Relaxed crystal structures

Bi2Po2S (R-3m), relaxed in r2SCAN+D4:
{"group": "R-3m", "cell": {"a": 4.325, "c": 30.876}, "sites": [["Bi", "6c", 0, 0, 0.3883], ["Po", "6c", 0, 0, 0.2183], ["S", "3a", 0, 0, 0]]}

Bi2PoTeS (P21/m), relaxed in r2SCAN+D4:
{"group": "P2_1/m", "cell": {"a": 7.435, "b": 4.292, "c": 10.561, "beta": 103.75}, "sites": [["Bi", "2e", 0.6406, 0.25, 0.1668], ["Bi", "2e", 0.8602, 0.25, 0.832], ["Te", "2e", 0.0302, 0.25, 0.3388], ["Po", "2e", 0.4639, 0.25, 0.6505], ["S", "2e", 0.2504, 0.25, 0.0012]]}

Bi2PoTeSe (P2/m), relaxed in r2SCAN+D4:
{"group": "P2/m", "cell": {"a": 7.517, "b": 4.342, "c": 10.668, "beta": 103.37}, "sites": [["Bi", "2m", 0.3923, 0, 0.1776], ["Bi", "2n", 0.8901, 0.5, 0.1755], ["Te", "2m", 0.7799, 0, 0.3436], ["Po", "2n", 0.2828, 0.5, 0.3554], ["Se", "1a", 0, 0, 0], ["Se", "1e", 0.5, 0.5, 0]]}

Bi6Po2Te4Se3 (C2/m), relaxed in r2SCAN+D4:
{"group": "C2/m", "cell": {"a": 7.501, "b": 12.994, "c": 10.654, "beta": 103.43}, "sites": [["Bi", "4i", 0.3906, 0, 0.1767], ["Bi", "8j", 0.3924, 0.3331, 0.1778], ["Po", "4i", 0.7841, 0, 0.3567], ["Te", "8j", 0.7807, 0.3331, 0.3455], ["Se", "2a", 0, 0, 0], ["Se", "4g", 0, 0.3348, 0]]}

GeBi2Po2Te2 (R-3m), relaxed in r2SCAN+D4:
{"group": "R-3m", "cell": {"a": 4.4, "c": 42.501}, "sites": [["Ge", "3a", 0, 0, 0], ["Bi", "6c", 0, 0, 0.4247], ["Po", "6c", 0, 0, 0.293], ["Te", "6c", 0, 0, 0.1316]]}

YPtBi (F-43m), relaxed in r2SCAN+D4:
{"group": "F-43m", "cell": {"a": 6.684}, "sites": [["Y", "4a", 0, 0, 0], ["Pt", "4c", 0.25, 0.25, 0.25], ["Bi", "4b", 0.5, 0.5, 0.5]]}

Y2IrAuBi2 (P-4m2), relaxed in r2SCAN+D4:
{"group": "P-4m2", "cell": {"a": 4.733, "c": 6.774}, "sites": [["Ir", "1a", 0, 0, 0], ["Au", "1c", 0.5, 0.5, 0.5], ["Bi", "2g", 0, 0.5, 0.2347], ["Y", "2g", 0, 0.5, 0.7552]]}

Bi6Po2Te4Se3 (C2/m), relaxed in rev-vdW-DF2:
{"group": "C2/m", "cell": {"a": 7.537, "b": 13.064, "c": 10.453, "beta": 103.78}, "sites": [["Bi", "4i", 0.3912, 0, 0.1802], ["Bi", "8j", 0.3938, 0.3331, 0.1812], ["Po", "4i", 0.7866, 0, 0.3654], ["Te", "8j", 0.7844, 0.333, 0.3549], ["Se", "2a", 0, 0, 0], ["Se", "4g", 0, 0.3344, 0]]}

Bi6Po2Te4Se3 (P-3m1), relaxed in r2SCAN+D4:
{"group": "P-3m1", "cell": {"a": 4.331, "c": 31.063}, "sites": [["Se", "1a", 0, 0, 0], ["Bi", "2d", "1/3", "2/3", 0.0593], ["Te", "2d", "1/3", "2/3", 0.8846], ["Te", "2c", 0, 0, 0.216], ["Bi", "2d", "1/3", "2/3", 0.272], ["Se", "2d", "1/3", "2/3", 0.6688], ["Bi", "2c", 0, 0, 0.3902], ["Po", "2d", "1/3", "2/3", 0.4501]]}

Bi6Po2Te4Se3 (C2/m), relaxed in r2SCAN+D4:
{"group": "C2/m", "cell": {"a": 22.503, "b": 4.332, "c": 10.658, "beta": 103.55}, "sites": [["Bi", "4i", 0.1313, 0, 0.1794], ["Bi", "4i", 0.4641, 0, 0.1771], ["Bi", "4i", 0.797, 0, 0.1757], ["Po", "4i", 0.5952, 0, 0.3575], ["Te", "4i", 0.2609, 0, 0.3455], ["Te", "4i", 0.9269, 0, 0.3447], ["Se", "2a", 0, 0, 0], ["Se", "4i", 0.3329, 0, 0.0001]]}
